Relaxed structures from a DFT study of the aqueous cleavage of the B-F bond of [B(OH)F2-F]⁻ by water (helped by HF); 3 further explicit waters

They can include metastable forms and fragments. Learned potentials proposed many of the starting structures.

The reactants' complex (1 B, 4 F, 10 H and 5 O atoms, charge -1, singlet), relaxed in B3LYP-D4 in a continuum of water:
20
pbc="F F F"
O 1.777 -0.251 -1.419
B 0.792 -0.668 -2.387
F 1.384 -1.266 -3.53
F -0.118 -1.637 -1.836
F 0.047 0.463 -2.782
O -1.522 1.868 0.091
F 1.317 0.521 2.548
O -0.605 -1.378 2.536
O -1.9 -0.815 0.16
O 1.116 1.55 0.431
H 2.294 -0.992 -1.071
H -1.752 2.196 -0.792
H -1.744 0.898 0.076
H 1.229 0.998 1.574
H -1.183 -1.229 3.3
H 0.096 -0.689 2.609
H -1.295 -1.136 -0.536
H -1.452 -1.044 1.011
H 1.371 0.877 -0.264
H 0.146 1.734 0.279

The products' complex (1 B, 4 F, 10 H and 5 O atoms, charge -1, singlet), relaxed in B3LYP-D4 in a continuum of water:
20
pbc="F F F"
O -1.217 1.06 0.422
B -1.164 1.519 -0.974
F -2.462 1.346 -1.53
F -0.86 2.914 -0.994
F 2.751 -0.357 0.734
O 1.036 1.392 1.813
F -2.16 -1.027 0.933
O 1.325 -1.249 -0.911
O -0.167 0.766 -1.712
O -0.42 -2.907 0.251
H -0.362 1.188 0.923
H -1.704 -0.03 0.676
H 1.727 0.791 1.443
H 0.747 -0.494 -1.232
H -1.098 -2.254 0.557
H 1.388 2.287 1.695
H -0.087 1.052 -2.633
H 0.703 -1.903 -0.48
H -0.061 -3.301 1.061
H 2.084 -0.792 -0.043

An intermediate (1 B, 4 F, 10 H and 5 O atoms, charge -1, singlet), relaxed in B3LYP-D4 in a continuum of water:
20
pbc="F F F"
O -0.186 -1.634 1.212
B -0.185 -0.727 2.187
F 0.644 -0.869 3.239
F -1.083 0.271 2.288
F 1.404 0.903 1.085
O -1.539 -1.084 -0.957
F 0.28 2.056 -0.545
O 2.614 -0.997 -0.449
O 0.681 -0.063 -2.287
O -2.357 1.541 -0.533
H -0.766 -1.428 0.409
H -0.776 -0.831 -1.532
H -1.975 -0.217 -0.78
H 0.855 1.476 0.309
H 2.231 -0.352 0.187
H 2.327 -1.861 -0.116
H 0.536 0.785 -1.816
H 1.403 -0.483 -1.767
H -1.408 1.809 -0.491
H -2.701 1.705 0.358
